Relaxed crystal structures

Sc3GeTe2 (Fddd), relaxed in r2SCAN+rVV10:
{"group": "Fddd", "origin": 2, "cell": {"a": 8.169, "b": 11.511, "c": 24.272}, "sites": [["Sc", "16e", 0.3454, 0.125, 0.125], ["Sc", "32h", 0.1102, 0.3609, 0.2137], ["Ge", "16g", 0.125, 0.125, 0.0415], ["Te", "16g", 0.125, 0.125, 0.3784], ["Te", "16g", 0.125, 0.125, 0.5443]]}

LiGe3Te4 (Amm2), relaxed in r2SCAN+rVV10:
{"group": "Amm2", "cell": {"a": 4.091, "b": 11.613, "c": 8.649}, "sites": [["Li", "2a", 0, 0, 0], ["Ge", "2a", 0, 0, 0.4932], ["Ge", "4e", 0.5, 0.2491, 0.276], ["Te", "2b", 0.5, 0, 0.2418], ["Te", "2b", 0.5, 0, 0.7351], ["Te", "4d", 0, 0.2467, 0.9907]]}

InGeTe2 (R-3m), relaxed in r2SCAN+rVV10:
{"group": "R-3m", "cell": {"a": 4.283, "c": 21.024}, "sites": [["In", "3a", 0, 0, 0], ["Ge", "3b", 0, 0, 0.5], ["Te", "6c", 0, 0, 0.2459]]}

Sc7Ge2Te2 (Imm2), relaxed in r2SCAN+rVV10:
{"group": "Imm2", "cell": {"a": 4, "b": 13.85, "c": 8.814}, "sites": [["Sc", "2a", 0, 0, 0], ["Sc", "4d", 0, 0.1295, 0.4029], ["Sc", "4d", 0, 0.317, 0.6141], ["Sc", "4d", 0, 0.3483, 0.2417], ["Ge", "4d", 0, 0.2346, 0.9223], ["Te", "2a", 0, 0, 0.6609], ["Te", "2b", 0, 0.5, 0.7608]]}

La3GeTe2 (Immm), relaxed in r2SCAN+rVV10:
{"group": "Immm", "cell": {"a": 4.501, "b": 6.39, "c": 13.713}, "sites": [["La", "2a", 0, 0, 0], ["La", "4i", 0, 0, 0.349], ["Ge", "2d", 0.5, 0, 0.5], ["Te", "4j", 0.5, 0, 0.1715]]}

Pr5Ge2Te2 (Cmce), relaxed in r2SCAN+rVV10:
{"group": "Cmce", "cell": {"a": 15.827, "b": 8.165, "c": 8.162}, "sites": [["Pr", "4a", 0, 0, 0], ["Pr", "16g", 0.1269, 0.1678, 0.333], ["Ge", "8f", 0, 0.1309, 0.6305], ["Te", "8d", 0.205, 0, 0]]}

Cu2GeTe3 (Imm2), relaxed in r2SCAN+rVV10:
{"group": "Imm2", "cell": {"a": 4.272, "b": 12.591, "c": 5.883}, "sites": [["Cu", "4d", 0, 0.3326, 0], ["Ge", "2a", 0, 0, 0.0245], ["Te", "2b", 0, 0.5, 0.2434], ["Te", "4d", 0, 0.1729, 0.2673]]}

Ce3GeTe2 (C2/m), relaxed in r2SCAN+rVV10:
{"group": "C2/m", "cell": {"a": 7.738, "b": 13.387, "c": 7.8, "beta": 109.3}, "sites": [["Ce", "4i", 0.2742, 0, 0.7724], ["Ce", "8j", 0.2476, 0.3251, 0.7686], ["Ge", "4g", 0, 0.3323, 0], ["Te", "2a", 0, 0, 0], ["Te", "2d", 0, 0.5, 0.5], ["Te", "4h", 0, 0.1605, 0.5]]}

Er4GeTe3 (Cmmm), relaxed in r2SCAN+rVV10:
{"group": "Cmmm", "cell": {"a": 8.559, "b": 12.011, "c": 4.218}, "sites": [["Er", "4g", 0.2772, 0, 0], ["Er", "4j", 0, 0.2666, 0.5], ["Ge", "2c", 0.5, 0, 0.5], ["Te", "2d", 0, 0, 0.5], ["Te", "4e", 0.25, 0.25, 0]]}

Ac5GeTe4 (I4/m), relaxed in r2SCAN+rVV10:
{"group": "I4/m", "cell": {"a": 10.528, "c": 6.644}, "sites": [["Ac", "2a", 0, 0, 0], ["Ac", "8h", 0.2183, 0.403, 0], ["Ge", "2b", 0, 0, 0.5], ["Te", "8h", 0.0939, 0.6959, 0]]}

Ho3GeTe2 (Fddd), relaxed in r2SCAN+rVV10:
{"group": "Fddd", "origin": 2, "cell": {"a": 8.536, "b": 12.025, "c": 25.375}, "sites": [["Ho", "16e", 0.3474, 0.125, 0.125], ["Ho", "32h", 0.1118, 0.3623, 0.2132], ["Ge", "16g", 0.125, 0.125, 0.0414], ["Te", "16g", 0.125, 0.125, 0.3782], ["Te", "16g", 0.125, 0.125, 0.5446]]}
